Relaxed structures: ZnPS3 on BiOI

In the stack, the two sheets are strained by up to about 3% to share a cell.

The stack (Bi30I30O30P16S48Zn16), relaxed in r2SCAN+rVV10:
170
Lattice="11.9204 0 0 0 20.2584 0 0 0 26.9689" pbc="T T F"
I 1.987 0 7.013
I 5.961 0 7.014
I 9.934 0 7.013
I 1.987 4.051 7.013
I 5.961 4.051 7.014
I 9.934 4.051 7.014
I 1.987 8.103 7.013
I 5.96 8.104 7.014
I 9.934 8.103 7.013
I 1.987 12.154 7.013
I 5.96 12.154 7.014
I 9.934 12.154 7.013
I 1.987 16.206 7.013
I 5.96 16.206 7.014
I 9.934 16.206 7.013
Bi 0.001 2.025 8.865
Bi 3.973 2.026 8.864
Bi 7.948 2.025 8.865
Bi 0 6.077 8.865
Bi 3.974 6.078 8.864
Bi 7.948 6.076 8.864
Bi 3.972 10.129 8.865
Bi 7.95 10.129 8.864
Bi 11.919 10.129 8.865
Bi 0 14.181 8.865
Bi 3.974 14.18 8.864
Bi 7.948 14.181 8.864
Bi 0 18.233 8.865
Bi 3.973 18.232 8.864
Bi 7.948 18.233 8.865
O 0 0 10.07
O 3.975 0 10.068
O 7.946 -0.001 10.067
O 1.988 2.025 10.09
O 5.96 2.025 10.091
O 9.934 2.026 10.089
O 0 4.051 10.069
O 3.974 4.051 10.069
O 7.947 4.053 10.068
O 1.987 6.076 10.091
O 5.961 6.077 10.091
O 9.934 6.079 10.09
O 0.001 8.104 10.069
O 3.974 8.101 10.068
O 7.946 8.104 10.069
O 1.986 10.128 10.09
O 5.962 10.129 10.09
O 9.934 10.129 10.091
O 0.001 12.154 10.069
O 3.974 12.155 10.068
O 7.946 12.154 10.069
O 1.986 14.181 10.09
O 5.961 14.18 10.091
O 9.934 14.179 10.09
O 0.001 16.206 10.069
O 3.974 16.207 10.068
O 7.947 16.205 10.068
O 1.988 18.233 10.09
O 5.96 18.232 10.091
O 9.934 18.231 10.089
Bi 1.989 -0.001 11.295
Bi 5.958 -0.001 11.292
Bi 9.934 0 11.295
Bi 5.959 4.05 11.292
Bi 9.935 4.05 11.295
Bi 1.987 4.053 11.295
Bi 1.986 8.104 11.294
Bi 5.962 8.105 11.291
Bi 9.933 8.1 11.296
Bi 1.986 12.155 11.294
Bi 5.963 12.154 11.291
Bi 9.933 12.157 11.297
Bi 1.986 16.205 11.295
Bi 5.961 16.207 11.292
Bi 9.934 16.209 11.296
I 3.973 2.022 13.148
I 7.956 2.028 13.133
I 11.914 2.026 13.145
I 3.97 6.065 13.138
I 7.953 6.086 13.141
I 11.918 6.079 13.148
I 0.003 10.13 13.147
I 3.968 10.125 13.127
I 0.001 14.179 13.149
I 3.969 14.19 13.131
I 7.951 14.174 13.147
I 3.972 18.241 13.144
I 7.955 18.225 13.136
I 11.915 18.231 13.145
I 7.95 10.132 13.15
S 10.235 3.555 16.747
S 4.311 0.171 16.765
S 10.273 0.172 16.755
S 1.304 1.861 16.77
S 7.252 1.862 16.78
S 4.279 3.558 16.758
S 1.334 5.235 16.762
S 7.282 5.231 16.781
S 4.279 6.934 16.781
S 10.232 6.927 16.757
S 1.297 8.615 16.754
S 7.253 8.614 16.759
S 4.307 10.305 16.791
S 10.265 10.303 16.768
S 1.296 11.99 16.752
S 7.253 11.99 16.755
S 4.282 13.674 16.785
S 10.233 13.68 16.758
S 1.334 15.368 16.759
S 7.284 15.374 16.775
S 4.28 17.047 16.765
S 10.235 17.051 16.751
S 1.305 18.747 16.765
S 7.255 18.748 16.774
P 0.312 0.173 17.272
P 6.267 0.173 17.283
P 3.292 5.24 17.277
P 9.249 5.238 17.272
P 0.309 10.302 17.268
P 6.272 10.302 17.278
P 3.292 15.364 17.279
P 9.248 15.366 17.272
Zn 3.288 1.865 18.364
Zn 9.247 1.865 18.363
Zn 0.308 3.546 18.363
Zn 6.266 3.546 18.367
Zn 0.308 6.931 18.362
Zn 6.267 6.931 18.366
Zn 3.287 8.608 18.367
Zn 9.247 8.61 18.363
Zn 3.289 11.995 18.368
Zn 9.248 11.994 18.363
Zn 0.307 13.673 18.361
Zn 6.266 13.673 18.365
Zn 0.308 17.058 18.363
Zn 6.268 17.057 18.367
Zn 3.287 18.739 18.364
Zn 9.246 18.739 18.363
P 0.316 0.17 19.464
P 6.274 0.17 19.471
P 3.297 5.235 19.468
P 9.257 5.234 19.464
P 0.318 10.299 19.461
P 6.278 10.299 19.469
P 3.296 15.364 19.469
P 9.257 15.364 19.464
S 2.276 0.17 19.971
S 8.237 0.17 19.971
S 5.288 1.857 19.978
S 11.249 1.856 19.972
S 2.311 3.548 19.973
S 8.274 3.548 19.975
S 5.257 5.234 19.973
S 11.219 5.234 19.966
S 2.309 6.92 19.976
S 8.272 6.92 19.974
S 5.293 8.613 19.978
S 11.252 8.613 19.971
S 2.277 10.299 19.969
S 8.241 10.299 19.97
S 5.294 11.985 19.979
S 11.253 11.985 19.972
S 2.307 13.678 19.976
S 8.271 13.678 19.973
S 5.256 15.365 19.974
S 11.219 15.364 19.967
S 2.31 17.05 19.974
S 8.273 17.05 19.975
S 5.289 18.741 19.977
S 11.25 18.742 19.971
